Relaxed structures: Pmc21 ScAlN2(010) [wurtzite (10-10)] on P42/mnm SnO2(100)

1 cell of ScAlN2(010) on 1 of SnO2(100), with [100] along [001]; the film is strained by −3.5% and −3.7% in the plane and +3.6% along its normal. The learned potential PET-MAD placed the film on the substrate, for up to three pairs of terminations. DFT then relaxed up to 6 Å on each side of the interface, with the rest of the substrate held and the rest of the film rigid, and the same atoms of each slab alone.

The strained slab of Pmc21 ScAlN2(010) [wurtzite (10-10)] alone (8 Al, 16 N and 8 Sc atoms), relaxed in r2SCAN+rVV10:
32
Lattice="3.2048 0 0 0 4.7519 0 0 0 35.84" pbc="T T F"
N 0.009 0.653 6.917
Sc 0.009 2.725 6.886
Al 1.611 0.304 7.854
N 1.612 3.128 8.011
N 1.61 0.738 9.675
Al 1.612 2.621 9.803
Sc 0.011 0.405 10.918
N 0.008 2.936 10.882
Sc 1.578 2.759 12.748
N 1.579 0.591 12.803
Al 3.181 0.275 13.803
N 3.181 3.139 13.932
N 3.18 0.763 15.595
Al 3.182 2.652 15.725
N 1.579 2.964 16.726
Sc 1.577 0.385 16.78
N 1.579 0.591 18.932
Sc 1.578 2.759 18.877
Al 3.181 0.275 19.933
N 3.181 3.139 20.061
N 3.18 0.763 21.724
Al 3.182 2.652 21.854
Sc 1.577 0.385 22.91
N 1.579 2.964 22.855
N 1.577 0.591 25.049
Sc 1.577 2.76 24.998
Al 3.179 0.267 26.035
N 3.179 3.136 26.168
N 3.178 0.768 27.836
Al 3.178 2.701 28.002
N 1.575 3.032 28.943
Sc 1.574 0.383 28.965
